Relaxed point defects in LiP3H2 (P6122)

Each is one defect in a periodic cell, named by the atoms that it adds and removes. Nearby atoms may have rearranged, and its site needn't be the most stable one. Unless it was free, the lattice is the bulk crystal's, which may come from another functional.

One Li vacancy (H36Li17P54, charge -1), loosely relaxed in r2SCAN:
107
Lattice="8.5249 4.9218 0 0 9.8437 0 0 0 22.6049" pbc="T T T"
P 3.585 4.943 0.035
P 0.787 9.882 0
P 6.43 9.86 0.01
H 6.878 13.404 0.103
H 3.979 8.523 0.231
H 1.119 3.621 0.269
P 7.953 13.448 1.034
P 5.08 8.57 1.129
P 2.228 3.654 1.159
Li 4.906 6.114 1.929
Li 7.707 11.066 1.911
Li 1.949 1.197 2.004
P 7.053 4.93 2.592
P 4.197 9.955 2.645
P 1.404 5.071 2.676
H 6.472 3.89 3.368
H 3.726 8.938 3.519
H 0.847 4.104 3.556
P 5.956 10.658 3.717
P 0.202 0.646 3.78
P 3.215 5.601 3.772
H 0.189 7.654 4.017
H 6.336 7.871 4.027
H 2.949 2.822 4.154
P 0.763 8.658 4.846
P 6.676 8.96 4.881
P 3.536 3.815 4.986
Li 2.898 7.412 5.619
Li 5.653 12.344 5.666
P 4.986 8.763 6.31
P 1.845 4.087 6.41
P 7.761 13.62 6.458
H 5.536 7.764 7.16
H 2.12 2.978 7.26
H 8.294 12.615 7.313
P 8.372 5.606 7.504
P 5.346 10.55 7.508
P 2.599 5.76 7.584
H 7.687 9.017 7.735
H 4.81 4.008 7.775
H 2.07 8.809 7.938
P 7.134 9.985 8.617
P 4.346 5.023 8.654
P 1.489 9.848 8.716
Li 6.607 6.087 9.301
Li 0.837 6.103 9.399
Li 3.652 11.001 9.377
P 6.333 8.549 10.131
P 3.483 3.621 10.17
P 0.598 8.495 10.261
H 7.455 8.541 11.005
H 4.595 3.598 11.056
H 1.687 8.472 11.177
P 2.097 4.857 11.304
P 7.74 4.883 11.318
P 4.952 9.786 11.28
H 1.708 1.258 11.541
H 4.566 6.189 11.551
H 7.414 11.127 11.551
P 0.581 1.256 12.408
P 3.433 6.175 12.408
P 6.276 11.095 12.403
Li 3.621 8.636 13.142
Li 0.781 3.701 13.16
Li 6.456 13.55 13.17
P 7.096 9.707 13.947
P 4.252 4.787 13.956
P 1.406 9.714 13.953
H 4.814 5.762 14.826
H 1.969 10.688 14.822
H 7.658 10.679 14.819
P 2.45 4.258 15.061
P 5.29 9.179 15.054
P 8.136 14.097 15.067
H 2.601 7.057 15.321
H 8.281 7.054 15.316
H 5.444 11.979 15.312
P 2.028 6.08 16.181
P 7.71 6.078 16.178
P 4.87 11.002 16.17
Li 2.827 2.534 16.944
Li 5.663 7.457 16.941
Li 8.508 12.374 16.944
P 0.807 1.13 17.715
P 3.645 6.055 17.722
P 6.487 10.979 17.712
H 0.265 2.113 18.588
H 3.1 7.038 18.591
H 5.94 11.963 18.58
P 3.202 4.237 18.835
P 0.357 9.157 18.827
P 6.041 9.163 18.826
H 0.852 5.764 19.093
H 6.542 5.775 19.084
H 3.696 10.693 19.088
P 1.419 4.791 19.961
P 7.105 4.8 19.951
P 4.262 9.718 19.955
Li 2.048 8.66 20.737
Li 7.721 8.656 20.742
Li 4.884 3.749 20.759
P 2.228 6.2 21.495
P 7.919 6.205 21.489
P 5.072 11.132 21.49
H 1.082 6.211 22.337
H 6.783 6.187 22.344
H 3.932 11.122 22.34

One P vacancy (H36Li18P53, charge +1), loosely relaxed in r2SCAN:
107
Lattice="8.5249 4.9218 0 0 9.8437 0 0 0 22.6049" pbc="T T T"
P 3.605 4.962 0.042
H 4.001 8.57 0.244
H 6.844 13.444 0.162
H 1.119 3.698 0.369
P 7.957 13.48 1.045
P 5.137 8.589 1.099
P 2.278 3.676 1.194
Li 2.08 1.202 1.842
Li 4.936 6.151 1.851
Li 7.797 11.055 1.852
P 7.077 5.001 2.573
P 4.308 9.991 2.628
P 1.492 5.087 2.749
H 6.538 4.017 3.446
H 3.747 9.015 3.501
H 0.947 4.132 3.65
P 0.349 0.626 3.683
P 6.093 10.549 3.748
P 3.3 5.669 3.843
H 0.155 7.67 4.02
H 6.03 7.736 3.965
P 0.729 8.68 4.839
P 6.556 8.725 4.842
H 2.534 3.226 4.984
P 3.637 4.061 5.292
Li 2.914 7.675 5.29
Li 8.452 7.149 5.54
Li 5.625 12.219 5.633
P 4.931 8.66 6.373
P 7.666 13.662 6.396
H 5.469 7.651 7.22
P 2.751 4.755 7.252
H 8.186 12.661 7.264
P 8.183 5.625 7.514
P 5.318 10.464 7.512
H 2.179 3.487 7.566
H 1.945 8.934 7.772
H 7.667 8.931 7.753
H 5.068 3.401 8.062
P 4.48 4.572 8.628
P 1.421 9.931 8.638
P 7.11 9.908 8.624
Li 6.489 6.06 9.402
Li 3.641 10.909 9.439
Li 0.616 6.157 9.561
P 6.294 8.512 10.171
P 0.584 8.573 10.203
P 3.449 3.484 10.281
H 7.445 8.485 11.007
H 1.725 8.568 11.05
H 4.541 3.546 11.187
P 2.093 4.901 11.199
P 7.734 4.903 11.317
P 4.949 9.779 11.309
H 1.681 1.293 11.516
H 4.558 6.221 11.46
H 7.417 11.117 11.539
P 3.428 6.207 12.326
P 0.575 1.287 12.41
P 6.293 11.096 12.413
Li 0.777 3.742 13.167
Li 3.616 8.64 13.201
Li 6.469 13.55 13.22
P 4.249 4.826 13.887
P 1.406 9.736 13.942
P 7.104 9.715 13.965
H 4.815 5.84 14.705
H 1.977 10.722 14.792
H 7.662 10.706 14.817
P 2.468 4.289 15.014
P 5.294 9.198 15.062
P 8.144 14.124 15.063
H 2.601 7.09 15.293
H 8.289 7.08 15.309
H 5.459 11.999 15.307
P 2.033 6.104 16.146
P 7.717 6.107 16.174
P 4.878 11.029 16.17
Li 2.83 2.556 16.924
Li 5.672 7.47 16.947
Li 8.514 12.387 16.94
P 0.817 1.158 17.707
P 3.644 6.086 17.691
P 6.494 11.002 17.711
H 3.083 7.073 18.547
H 0.27 2.139 18.577
H 5.941 11.984 18.576
P 3.203 4.269 18.81
P 0.364 9.18 18.809
P 6.046 9.182 18.818
H 0.86 5.81 19.117
H 6.543 5.797 19.074
H 3.704 10.725 19.106
P 7.108 4.812 19.929
P 1.434 4.815 19.955
P 4.275 9.737 19.955
Li 4.89 3.76 20.706
Li 2.056 8.668 20.693
Li 7.744 8.668 20.69
P 2.24 6.216 21.501
P 7.918 6.224 21.461
P 5.096 11.151 21.479
H 6.788 6.212 22.326
H 1.099 6.213 22.35
H 3.972 11.147 22.351
P 0.778 9.891 22.581
P 6.479 9.889 22.596

One P vacancy (H36Li18P53, charge -1), loosely relaxed in r2SCAN:
107
Lattice="8.5249 4.9218 0 0 9.8437 0 0 0 22.6049" pbc="T T T"
P 3.649 4.931 0.004
P 6.498 9.828 -0.002
P 0.769 9.902 0.035
H 1.216 3.531 0.104
H 6.83 13.486 0.18
H 4.069 8.451 0.301
P 2.282 3.589 1.047
P 7.933 13.473 1.078
P 5.209 8.491 1.152
Li 7.791 11.052 1.853
Li 2.17 11.053 2.021
Li 4.818 5.997 2.069
P 1.418 4.989 2.547
P 7.106 4.942 2.681
P 4.396 9.888 2.686
H 0.694 3.994 3.267
H 6.583 3.912 3.509
H 3.861 8.906 3.564
P 0.423 0.503 3.74
H 3.516 2.471 3.847
P 6.172 10.529 3.76
P 3.119 5.254 3.877
H 6.393 7.724 4.019
H 0.191 7.567 4.138
P 3.187 3.332 4.946
P 0.799 8.576 4.936
P 6.79 8.77 4.902
Li 0.733 2.426 5.468
Li 2.946 7.168 5.579
Li 5.476 12.299 5.615
P 5.073 8.634 6.316
P 7.679 13.718 6.43
H 1.923 4.79 7.106
H 5.601 7.647 7.194
H 8.135 12.758 7.376
P 8.295 5.721 7.461
P 5.394 10.441 7.491
H 4.458 4.103 7.634
P 2.41 5.981 7.727
H 1.974 8.927 7.871
H 7.763 8.965 7.887
P 4.177 5.094 8.608
P 7.129 9.946 8.696
P 1.438 9.969 8.672
Li 6.459 6.106 9.276
Li 3.664 11.049 9.323
Li 0.73 6.168 9.572
P 3.423 3.667 10.172
P 6.253 8.535 10.189
P 0.535 8.61 10.203
H 4.562 3.685 11.022
H 7.351 8.493 11.094
H 1.648 8.582 11.09
P 7.692 4.959 11.306
P 4.887 9.832 11.289
P 2.04 4.856 11.363
H 1.652 1.333 11.547
H 4.503 6.218 11.557
H 7.371 11.133 11.554
P 0.531 1.317 12.42
P 3.386 6.193 12.435
P 6.235 11.12 12.41
Li 0.747 3.728 13.223
Li 6.426 3.737 13.16
Li 3.58 8.661 13.154
P 1.366 9.738 13.931
P 4.235 4.816 13.97
P 7.056 9.733 13.956
H 4.801 5.785 14.845
H 1.941 10.702 14.805
H 7.608 10.712 14.827
P 2.438 4.286 15.089
P 5.257 9.19 15.061
P 8.111 14.106 15.061
H 8.266 7.061 15.332
H 5.411 11.987 15.33
H 2.603 7.078 15.357
P 2.028 6.101 16.216
P 7.696 6.08 16.19
P 4.844 11.007 16.19
Li 2.802 2.539 16.949
Li 5.654 7.459 16.94
Li 8.494 12.379 16.948
P 0.794 1.127 17.724
P 3.663 6.049 17.738
P 6.474 10.975 17.718
H 0.248 2.106 18.599
H 3.133 7.024 18.627
H 5.933 11.953 18.597
P 3.208 4.223 18.832
P 0.363 9.148 18.832
P 6.046 9.15 18.821
H 6.528 5.742 19.094
H 0.884 5.778 19.102
H 3.701 10.672 19.112
P 1.44 4.795 19.967
P 7.111 4.779 19.963
P 4.271 9.688 19.966
Li 4.899 3.701 20.744
Li 7.756 8.643 20.717
Li 2.038 8.658 20.768
P 2.272 6.197 21.501
P 7.917 6.2 21.487
P 5.093 11.078 21.512
H 6.769 6.21 22.326
H 1.143 6.172 22.366
H 3.967 11.057 22.378

One H vacancy (H35Li18P54, charge +1), loosely relaxed in r2SCAN:
107
Lattice="8.5249 4.9218 0 0 9.8437 0 0 0 22.6049" pbc="T T T"
P 0.774 9.862 0.007
H 1.273 3.483 0.127
P 3.627 5.014 0.146
H 3.988 8.593 0.211
H 6.819 13.465 0.275
P 2.328 3.542 1.078
P 5.124 8.622 1.065
P 7.959 13.492 1.127
Li 5.175 6.238 1.682
Li 2.083 10.952 1.872
Li 7.66 11.058 1.883
P 1.107 4.655 2.575
P 7.133 5.041 2.667
P 4.268 9.928 2.661
H 0.569 3.515 3.237
H 6.554 4.084 3.546
H 3.751 8.902 3.5
P 0.399 0.666 3.771
P 6.038 10.511 3.777
H 0.235 7.714 4.045
H 5.934 7.716 4.041
P 2.567 5.23 4.123
H 2.789 2.46 4.259
P 3.562 3.44 4.938
P 0.799 8.7 4.903
P 6.522 8.697 4.889
Li 0.046 2.393 5.677
Li 5.79 12.167 5.721
Li 2.885 7.609 5.777
P 1.833 4.318 6.004
P 7.714 13.684 6.444
P 4.953 8.746 6.463
H 5.481 7.731 7.307
H 8.255 12.694 7.31
P 8.198 5.653 7.548
P 2.559 5.782 7.459
H 4.728 3.986 7.63
P 5.43 10.531 7.587
H 7.723 8.937 7.839
H 1.979 8.998 7.792
P 4.255 4.97 8.539
P 7.188 9.923 8.715
P 1.443 9.981 8.671
Li 0.828 6.14 9.427
Li 6.452 6.075 9.422
Li 3.675 10.995 9.442
P 3.433 3.606 10.122
P 6.298 8.522 10.215
P 0.608 8.567 10.19
H 4.602 3.662 10.928
H 1.743 8.569 11.046
H 7.421 8.481 11.086
P 2.094 4.883 11.266
P 7.755 4.889 11.313
P 4.938 9.797 11.325
H 1.695 1.302 11.527
H 4.58 6.197 11.521
H 7.411 11.111 11.55
P 0.581 1.283 12.41
P 3.447 6.183 12.38
P 6.289 11.108 12.424
Li 0.79 3.728 13.193
Li 3.621 8.63 13.198
Li 6.469 13.551 13.205
P 4.262 4.811 13.942
P 1.417 9.737 13.942
P 7.101 9.719 13.969
H 4.83 5.812 14.777
H 1.983 10.725 14.794
H 7.665 10.702 14.825
P 2.473 4.288 15.075
P 5.297 9.196 15.076
P 8.153 14.125 15.066
H 2.64 7.095 15.344
H 8.298 7.085 15.316
H 5.453 12.001 15.313
P 2.053 6.114 16.189
P 7.727 6.107 16.175
P 4.879 11.028 16.177
Li 0.003 7.481 16.934
Li 5.684 7.475 16.943
Li 2.849 2.571 16.963
P 0.819 1.177 17.714
P 3.659 6.103 17.742
P 6.507 11.018 17.708
H 0.263 2.156 18.583
H 3.105 7.095 18.597
H 5.955 11.996 18.58
P 0.382 9.196 18.825
P 6.061 9.2 18.822
P 3.218 4.293 18.878
H 6.565 5.82 19.105
H 3.703 10.722 19.083
H 0.882 5.855 19.213
P 7.13 4.825 19.949
P 4.28 9.748 19.942
P 1.457 4.842 20.027
Li 4.916 3.805 20.746
Li 2.07 8.677 20.701
Li 7.742 8.688 20.692
P 7.943 6.225 21.489
P 5.074 11.184 21.462
P 2.243 6.243 21.587
H 3.952 11.159 22.338
H 1.101 6.224 22.435
H 6.811 6.236 22.353
P 6.462 9.931 22.582

One interstitial P atom (H36Li18P55, charge +1), relaxed in r2SCAN:
109
Lattice="8.5249 4.9218 0 0 9.8437 0 0 0 22.6049" pbc="T T T"
P 3.553 4.933 0.007
H 7.092 13.461 0.032
H 3.734 8.424 0.103
P 6.117 9.809 0.197
H 1 3.813 0.458
P 8.188 13.726 0.896
P 4.721 8.37 1.122
P 2.21 3.711 1.197
Li 1.865 1.329 1.909
Li 4.892 5.959 1.883
P 6.417 11.16 1.93
Li 0.221 6.857 2.101
P 7.133 5.006 2.51
P 3.71 9.646 2.623
P 1.651 5.133 2.807
H 6.598 3.888 3.208
H 3.304 8.572 3.463
H 0.898 4.268 3.647
P 5.507 10.34 3.659
P 0.275 0.653 3.776
P 3.445 5.527 3.919
H 5.809 7.526 3.881
H 3.084 2.755 4.072
H 0.162 7.677 4.076
P 6.411 8.55 4.662
P 0.754 8.681 4.9
P 3.694 3.65 4.992
Li 0.002 2.389 5.649
Li 2.829 7.256 5.732
Li 5.71 12.201 5.707
P 4.927 8.577 6.345
P 2.023 3.765 6.469
P 7.693 13.62 6.468
H 5.586 7.591 7.125
H 8.282 12.656 7.33
H 2.499 2.761 7.356
P 5.402 10.401 7.441
P 8.18 5.611 7.532
P 2.474 5.573 7.581
H 4.832 4.055 7.805
H 7.752 8.887 7.797
H 1.986 8.976 7.762
P 7.158 9.886 8.617
P 1.443 9.957 8.638
P 4.271 5.022 8.686
Li 3.693 11.002 9.381
Li 0.801 6.081 9.471
Li 6.492 6.073 9.455
P 3.465 3.605 10.212
P 6.327 8.521 10.181
P 0.64 8.55 10.179
H 7.471 8.541 11.025
H 1.787 8.558 11.018
H 4.604 3.606 11.062
P 2.1 4.872 11.337
P 7.794 4.878 11.311
P 4.96 9.805 11.285
H 1.734 1.297 11.531
H 4.574 6.195 11.547
H 7.437 11.123 11.553
P 0.613 1.278 12.405
P 3.454 6.189 12.422
P 6.298 11.113 12.404
Li 0.792 3.716 13.215
Li 3.648 8.644 13.187
Li 6.477 13.561 13.185
P 1.437 9.737 13.949
P 4.276 4.812 13.974
P 7.112 9.741 13.97
H 4.84 5.798 14.828
H 1.996 10.721 14.81
H 7.672 10.741 14.811
P 8.156 14.129 15.05
P 2.471 4.296 15.083
P 5.316 9.212 15.09
H 2.636 7.102 15.335
H 8.296 7.093 15.287
H 5.452 12.024 15.351
P 7.718 6.118 16.144
P 2.052 6.126 16.187
P 4.87 11.037 16.193
Li 2.823 2.569 16.937
Li 8.505 12.398 16.908
Li 5.702 7.499 16.972
P 0.799 1.181 17.691
P 3.663 6.098 17.731
P 6.47 11.055 17.751
H 0.247 2.157 18.566
H 3.127 7.084 18.606
H 5.911 12.057 18.593
P 3.192 4.282 18.842
P 0.304 9.202 18.784
P 6.035 9.256 18.899
H 6.447 5.782 19.001
H 0.872 5.858 19.085
H 3.669 10.78 19.126
P 1.408 4.859 19.942
P 7.063 4.863 19.893
P 4.201 9.76 19.96
Li 1.962 8.721 20.648
Li 4.868 3.787 20.724
Li 7.728 8.816 20.733
P 7.795 6.396 21.354
P 2.199 6.242 21.507
P 4.851 11.164 21.571
H 6.723 6.27 22.279
H 1.065 6.225 22.369
P 0.832 10.237 22.419
H 3.675 11.119 22.367

One interstitial P atom (H36Li18P55, charge -1), loosely relaxed in r2SCAN:
109
Lattice="8.5249 4.9218 0 0 9.8437 0 0 0 22.6049" pbc="T T T"
P 0.788 10.033 0.045
P 6.415 10.031 0.03
H 6.87 13.585 0.203
H 1.193 3.743 0.252
H 3.939 8.713 0.297
P 2.308 3.817 1.132
P 5.078 8.723 1.149
P 7.97 13.596 1.105
Li 4.98 6.284 1.798
Li 7.725 11.163 1.933
Li 2.095 1.362 2.017
P 1.458 5.292 2.579
P 7.115 5.106 2.656
P 4.308 10.075 2.751
H 6.526 4.109 3.479
H 1.013 4.338 3.536
P 3.237 6.061 3.568
H 3.736 9.063 3.57
P 0.372 0.677 3.807
H 3.53 3.271 3.771
P 6.134 10.531 3.845
H 0.26 7.708 4.046
H 5.983 7.715 3.956
P 3.84 4.301 4.708
P 6.585 8.642 4.854
P 0.781 8.696 4.924
Li 0.125 2.355 5.74
Li 2.865 7.404 5.744
Li 5.518 12.1 5.814
H 2.295 11.004 5.99
P 2.156 3.881 6.065
P 7.663 13.56 6.439
P 5.042 8.612 6.464
P 3.099 2.043 6.746
H 5.573 7.515 7.194
H 8.268 12.578 7.268
P 2.491 5.488 7.504
P 8.073 5.513 7.603
P 5.728 10.292 7.676
H 4.8 3.933 7.803
H 1.966 9.01 7.896
H 7.834 8.398 8.142
P 4.262 4.943 8.649
P 1.318 9.928 8.771
P 7.341 9.51 8.879
Li 3.656 11.043 9.146
Li 0.833 5.955 9.403
Li 6.408 5.965 9.472
P 3.459 3.553 10.218
P 0.494 8.421 10.204
P 6.221 8.335 10.412
H 4.592 3.614 11.077
H 1.625 8.381 11.068
P 2.08 4.828 11.328
P 4.852 9.771 11.306
P 7.685 4.777 11.369
H 7.227 8.271 11.413
H 1.641 1.176 11.537
H 4.538 6.183 11.591
H 7.35 11.059 11.568
P 0.525 1.189 12.416
P 3.396 6.156 12.436
P 6.213 11.05 12.421
Li 0.73 3.667 13.163
Li 3.562 8.622 13.186
Li 6.391 13.485 13.225
P 4.202 4.778 13.993
P 1.353 9.689 13.993
P 7.04 9.69 13.987
H 1.913 10.684 14.842
H 7.611 10.676 14.838
H 4.765 5.75 14.865
P 2.382 4.27 15.082
P 5.233 9.184 15.1
P 8.072 14.11 15.11
H 2.524 7.077 15.278
H 8.215 7.074 15.301
H 5.378 11.994 15.295
P 1.967 6.114 16.163
P 7.659 6.113 16.188
P 4.819 11.03 16.178
Li 2.789 2.585 16.959
Li 5.635 7.509 16.986
Li 8.479 12.431 16.988
P 0.764 1.214 17.715
P 3.592 6.13 17.691
P 6.442 11.051 17.712
H 0.212 2.202 18.575
H 3.041 7.116 18.555
H 5.889 12.046 18.565
P 3.161 4.321 18.823
P 6.008 9.25 18.857
P 0.329 9.252 18.853
H 0.829 5.872 19.106
H 6.53 5.894 19.126
H 3.67 10.796 19.091
P 1.406 4.905 19.974
P 7.094 4.915 19.99
P 4.23 9.83 19.972
Li 4.876 3.835 20.691
Li 2.025 8.79 20.756
Li 7.7 8.798 20.771
P 2.271 6.324 21.467
P 7.923 6.335 21.51
P 5.038 11.259 21.489
H 3.9 11.267 22.34
H 1.167 6.338 22.363
H 6.788 6.333 22.368
P 3.66 5.055 22.559

One interstitial H atom (H37Li18P54, charge +1), loosely relaxed in r2SCAN:
109
Lattice="8.5249 4.9218 0 0 9.8437 0 0 0 22.6049" pbc="T T T"
P 6.485 9.745 0.055
H 1.156 3.589 0.204
H 6.946 13.309 0.237
H 3.999 8.47 0.293
P 2.283 3.595 1.073
P 8.059 13.427 1.122
P 5.114 8.472 1.176
Li 4.966 6.032 1.898
Li 2.125 10.998 1.9
Li 7.789 10.964 1.927
P 1.486 4.983 2.631
P 7.17 4.962 2.634
P 4.316 9.908 2.685
H 0.938 3.975 3.47
H 6.628 3.959 3.482
H 3.738 8.954 3.566
P 0.433 0.606 3.74
P 3.283 5.52 3.734
P 6.114 10.457 3.775
H 3.142 2.722 4.011
H 0.295 7.65 4.018
H 5.972 7.662 4.033
P 3.709 3.707 4.866
P 0.861 8.635 4.874
P 6.544 8.637 4.896
Li 0.071 2.356 5.625
Li 2.921 7.277 5.617
Li 5.754 12.203 5.648
P 2.081 3.75 6.394
P 4.919 8.674 6.424
P 7.769 13.597 6.406
H 2.632 2.78 7.274
H 5.463 7.698 7.302
H 8.317 12.623 7.285
P 2.523 5.582 7.484
P 8.206 5.586 7.495
P 5.361 10.505 7.511
H 4.874 4.061 7.781
H 2.036 8.989 7.778
H 7.707 8.971 7.797
P 4.295 5.049 8.624
P 1.457 9.97 8.629
P 7.136 9.958 8.647
Li 0.824 6.116 9.358
Li 6.511 6.115 9.372
Li 3.669 11.036 9.386
P 3.475 3.64 10.154
P 0.637 8.557 10.154
P 6.316 8.558 10.179
H 4.599 3.659 11.026
H 1.762 8.563 11.024
H 7.441 8.562 11.048
P 2.082 4.9 11.255
P 7.772 4.89 11.264
P 4.938 9.829 11.288
H 1.725 1.279 11.535
H 4.545 6.254 11.508
H 7.424 11.125 11.571
P 0.58 1.28 12.377
P 3.405 6.228 12.357
P 6.277 11.12 12.412
Li 0.741 3.726 13.094
Li 6.426 3.738 13.106
Li 3.581 8.681 13.117
P 4.241 4.856 13.907
P 1.365 9.743 13.939
P 7.057 9.708 13.951
H 4.777 5.842 14.782
H 1.925 10.709 14.821
H 7.631 10.66 14.841
P 2.432 4.298 14.982
P 5.234 9.206 15.043
P 8.063 14.15 15.016
H 2.475 7.115 15.115
H 8.211 7.106 15.331
H 5.442 12.003 15.31
P 1.878 6.154 15.972
P 7.645 6.102 16.165
P 4.843 11.032 16.158
Li 2.733 2.478 16.765
Li 8.388 12.424 16.846
Li 5.621 7.509 16.899
P 3.405 6.319 17.587
P 0.753 1.157 17.692
P 6.454 10.986 17.705
H 2.759 7.273 18.421
H 0.196 2.1 18.6
P 2.782 4.469 18.621
H 5.928 11.962 18.596
P 0.364 9.151 18.774
P 6.005 9.165 18.812
H 6.493 5.693 19.119
H 3.74 10.788 19.165
H 0.64 6.069 19.289
H 3.808 4.403 19.603
P 7.146 4.747 19.955
P 4.262 9.743 19.976
P 1.201 5.016 20.06
Li 7.641 8.592 20.72
Li 2.065 8.703 20.684
Li 5.398 3.594 21.277
P 7.954 6.167 21.482
P 2.329 6.264 21.537
P 5.116 11.028 21.59
H 6.821 6.144 22.344
H 3.979 11.023 22.442
H 1.253 6.308 22.464
P 3.647 4.879 22.561
P 0.826 9.844 22.592

One interstitial H atom (H37Li18P54, charge -1), loosely relaxed in r2SCAN:
109
Lattice="8.5249 4.9218 0 0 9.8437 0 0 0 22.6049" pbc="T T T"
H 1.724 4.234 0.158
H 6.869 13.484 0.244
H 3.849 8.518 0.325
P 4.35 4.196 0.73
P 5.02 8.563 1.129
P 8.014 13.495 1.088
P 2.374 3.619 1.271
H 4.989 3.151 1.458
Li 7.853 10.993 1.718
Li 2.018 1.224 1.844
Li 5.041 6.173 2.04
P 7.209 5.038 2.65
P 1.577 5.137 2.725
P 4.287 10.023 2.654
H 6.609 4.064 3.494
H 3.736 9.092 3.578
H 0.996 4.239 3.66
P 6.151 10.521 3.69
P 0.472 0.624 3.78
P 3.306 5.761 3.877
H 3.246 2.968 3.979
H 5.966 7.718 3.994
H 0.314 7.669 4.076
P 6.56 8.709 4.825
P 3.785 3.901 4.908
P 0.871 8.668 4.921
Li 0.1 2.406 5.585
Li 5.78 12.247 5.58
Li 2.89 7.377 5.755
P 2.124 3.819 6.395
P 4.955 8.728 6.381
P 7.756 13.643 6.431
H 2.654 2.817 7.254
H 5.517 7.753 7.25
H 8.278 12.68 7.338
P 8.209 5.636 7.518
P 5.385 10.548 7.498
P 2.527 5.604 7.581
H 4.86 4.063 7.838
H 2.014 8.999 7.796
H 7.723 9.011 7.785
P 7.145 9.985 8.644
P 4.293 5.033 8.708
P 1.445 9.979 8.655
Li 0.823 6.102 9.434
Li 6.513 6.109 9.401
Li 3.674 11.027 9.381
P 3.447 3.614 10.212
P 0.623 8.561 10.175
P 6.312 8.558 10.152
H 1.745 8.565 11.047
H 7.433 8.556 11.027
H 4.558 3.593 11.1
P 2.063 4.871 11.324
P 7.753 4.88 11.294
P 4.919 9.796 11.273
H 1.693 1.289 11.54
H 7.382 11.122 11.535
H 4.536 6.186 11.55
P 0.568 1.262 12.41
P 3.417 6.172 12.429
P 6.253 11.1 12.399
Li 0.746 3.706 13.201
Li 3.584 8.63 13.156
Li 6.435 13.545 13.172
P 1.377 9.704 13.948
P 7.058 9.703 13.943
P 4.221 4.768 13.963
H 4.796 5.734 14.832
H 1.936 10.681 14.817
H 7.61 10.68 14.816
P 5.244 9.17 15.016
P 8.102 14.076 15.04
P 2.41 4.262 15.056
H 8.17 7.039 15.196
H 2.613 7.055 15.328
H 5.364 11.964 15.274
P 7.622 6.082 16.095
P 4.802 10.985 16.14
P 2.015 6.088 16.183
Li 5.59 7.426 16.92
Li 2.773 2.529 16.953
Li 8.473 12.362 16.997
P 0.684 1.202 17.656
P 3.627 6 17.74
P 6.412 10.969 17.686
H 0.125 2.217 18.48
H 0.771 5.539 18.644
H 3.057 6.97 18.612
H 5.833 11.935 18.552
P 3.153 4.184 18.842
P 5.992 9.129 18.761
P 0.225 9.249 18.784
H 3.589 10.564 19.011
H 6.422 5.866 19.18
P 1.263 4.789 19.757
P 4.18 9.6 19.875
P 7.016 4.86 19.991
Li 1.868 8.575 20.609
Li 7.7 8.665 20.679
Li 4.762 3.772 20.847
P 1.804 6.238 21.27
P 4.959 11.05 21.383
P 7.903 6.24 21.515
H 0.51 6.226 21.871
H 3.808 11.024 22.215
H 6.802 6.213 22.416
P 6.333 9.827 22.555
P 0.8 9.897 22.571

Li in place of one P atom (H36Li19P53, charge +2), loosely relaxed in r2SCAN:
108
Lattice="8.5249 4.9218 0 0 9.8437 0 0 0 22.6049" pbc="T T T"
H 1.003 3.551 0.236
H 3.611 8.78 0.335
H 6.033 3.846 0.569
P 2.148 3.592 1.075
P 7.337 13.61 1.125
P 4.777 8.695 1.155
Li 2.015 10.688 1.311
Li 4.711 6.244 1.784
Li 7.594 11.05 1.768
P 1.353 5.039 2.603
P 7.006 5.295 2.706
P 4.184 10.149 2.777
Li 2.244 2.502 3.439
P 0.493 0.688 3.51
H 0.737 4.118 3.511
H 6.525 4.419 3.717
P 3.141 5.692 3.67
H 3.606 9.213 3.675
P 6.09 10.547 3.743
H 0.29 7.761 3.788
H 5.897 7.743 3.915
H 3.985 2.93 4.091
P 0.878 8.721 4.66
P 6.482 8.683 4.811
P 3.899 4.103 4.937
Li 0.015 2.394 5.633
Li 2.828 7.318 5.669
Li 5.828 12.164 5.724
P 7.822 13.625 6.25
P 2.167 3.69 6.28
P 4.881 8.685 6.37
H 8.47 12.628 7.027
H 2.796 2.711 7.095
H 5.455 7.683 7.198
P 8.18 5.569 7.427
P 2.432 5.514 7.457
P 5.317 10.483 7.511
H 4.834 4.093 7.737
H 2.03 9.008 7.714
H 7.667 8.961 7.742
P 4.223 5.038 8.609
P 7.105 9.929 8.62
P 1.437 9.972 8.575
Li 0.763 6.079 9.412
Li 6.473 6.073 9.386
Li 3.634 11.011 9.418
P 3.444 3.613 10.136
P 0.63 8.548 10.102
P 6.284 8.517 10.144
H 1.782 8.562 10.934
H 4.59 3.641 10.976
H 7.422 8.527 10.997
P 2.068 4.869 11.261
P 7.781 4.861 11.253
P 4.911 9.783 11.26
H 1.732 1.256 11.545
H 4.547 6.181 11.51
H 7.39 11.1 11.502
P 0.586 1.244 12.387
P 3.417 6.165 12.373
P 6.261 11.085 12.367
Li 0.754 3.689 13.122
Li 3.587 8.605 13.118
Li 6.463 13.533 13.147
P 4.241 4.771 13.91
P 1.397 9.698 13.94
P 7.083 9.683 13.9
H 4.789 5.751 14.783
H 1.972 10.684 14.789
H 7.622 10.661 14.781
P 2.437 4.209 15.005
P 5.278 9.116 14.982
P 8.133 14.086 15.069
H 5.346 11.926 15.185
H 2.595 7.012 15.325
H 8.34 7.027 15.433
P 1.996 6.011 16.137
P 4.792 10.945 16.051
P 7.703 6.037 16.234
Li 2.76 2.435 16.834
Li 5.616 7.39 16.848
Li 8.45 12.282 16.838
P 6.398 11.005 17.596
P 3.608 5.942 17.679
P 0.778 1.043 17.803
H 5.821 11.971 18.467
H 3.091 6.925 18.572
H 0.236 1.974 18.731
P 5.956 9.179 18.701
P 3.167 4.113 18.783
P 0.312 9.021 18.855
H 0.741 5.552 19.03
H 3.57 10.682 18.966
P 4.18 9.716 19.811
P 1.355 4.6 19.891
H 7.088 5.958 20.035
Li 2.295 8.201 20.145
P 7.336 4.596 20.343
Li 4.868 3.737 20.626
Li 7.479 8.81 20.612
P 2.095 6.062 21.407
P 4.919 11.128 21.359
H 3.746 11.196 22.168
P 8.367 5.145 22.317
H 0.961 6.103 22.266
P 3.502 4.882 22.562
H 7.581 6.29 22.595
P 6.195 9.849 22.581
